Relaxed structures from a DFT study of the aqueous cleavage of the Si-O bond of Si(CH2NH2)(OH)2-OSiH3 (a cluster model of a low-k film or a silane's monolayer) by water; 3 further explicit waters

They can include metastable forms and fragments. Learned potentials proposed many of the starting structures.

The reactants' complex (1 C, 17 H, 1 N, 7 O and 2 Si atoms, singlet), relaxed in B3LYP-D4 in a continuum of water:
28
pbc="F F F"
N -0.155 0.589 -2.353
C -0.707 1.35 -1.187
Si 0.008 0.787 0.479
O 1.463 1.553 0.695
O 0.096 -0.803 0.541
O -0.95 1.457 1.634
Si -2.274 1.264 2.587
O 2.357 -1.882 -0.334
O 2.623 0.484 -1.64
O -0.685 -2.146 2.702
O -0.945 -2.036 -1.557
H -0.48 0.972 -3.248
H -0.457 -0.409 -2.301
H -0.503 2.417 -1.355
H -1.799 1.216 -1.197
H -0.375 -1.625 1.907
H 2.105 1.353 -0.018
H -2.974 2.568 2.681
H -1.862 0.834 3.944
H -3.193 0.254 2.008
H -0.621 -1.65 -0.69
H 1.514 -1.517 0.069
H 3.422 0.635 -2.165
H 2.703 -0.429 -1.259
H 2.971 -1.99 0.407
H -0.261 -1.716 3.458
H -1.904 -2.126 -1.457
H 0.885 0.597 -2.352

The products' complex (1 C, 17 H, 1 N, 7 O and 2 Si atoms, singlet), relaxed in B3LYP-D4 in a continuum of water:
28
pbc="F F F"
N 1.248 -0.047 1.56
C 2.014 0.809 0.604
Si 0.97 1.516 -0.8
O 1.914 2.37 -1.834
O 0.224 0.285 -1.575
O -0.022 -1.74 -0.063
Si 0.295 -3.286 -0.41
O -0.077 2.638 -0.23
O -1.254 1.402 1.872
O -2.519 0.516 -2.006
O -2.388 -0.659 0.574
H 1.854 -0.43 2.294
H 0.783 -0.854 1.034
H 2.821 0.191 0.181
H 2.487 1.626 1.168
H 2.475 1.887 -2.459
H 0.124 -0.594 -1.039
H 1.283 -3.885 0.539
H 0.866 -3.454 -1.782
H -0.927 -4.145 -0.349
H -0.613 2.344 0.55
H -2.768 1.452 -2.004
H 0.484 0.481 2.016
H -1.778 0.655 1.466
H -1.811 1.793 2.561
H -1.535 0.517 -1.956
H -1.538 -1.144 0.374
H -2.611 -0.242 -0.287

An intermediate (1 C, 17 H, 1 N, 7 O and 2 Si atoms, singlet), relaxed in B3LYP-D4 in a continuum of water:
28
pbc="F F F"
N -2.276 0.409 0.082
C -1.429 -0.813 -0.063
Si 0.139 -0.641 -1.139
O 1.497 0.065 -0.385
O 0.174 -1.187 -2.743
O 0.651 -2.244 -0.588
Si 1.683 -2.914 0.465
O -0.089 3.341 -0.592
O -0.384 0.961 -1.769
O 1.286 0.557 2.332
O -0.906 2.184 1.774
H -1.834 1.09 0.751
H -3.219 0.197 0.424
H -2.055 -1.601 -0.508
H -1.165 -1.148 0.949
H 1.591 1.001 -0.613
H 0.464 -2.108 -2.795
H 3.11 -2.662 0.117
H 1.474 -2.423 1.857
H 1.477 -4.388 0.475
H 0.843 3.596 -0.663
H -0.161 2.469 -1.074
H -0.153 1.617 2.062
H -0.32 1.029 -2.732
H 1.092 -0.271 2.796
H 1.408 0.293 1.389
H -2.351 0.893 -0.822
H -0.546 2.699 1.012
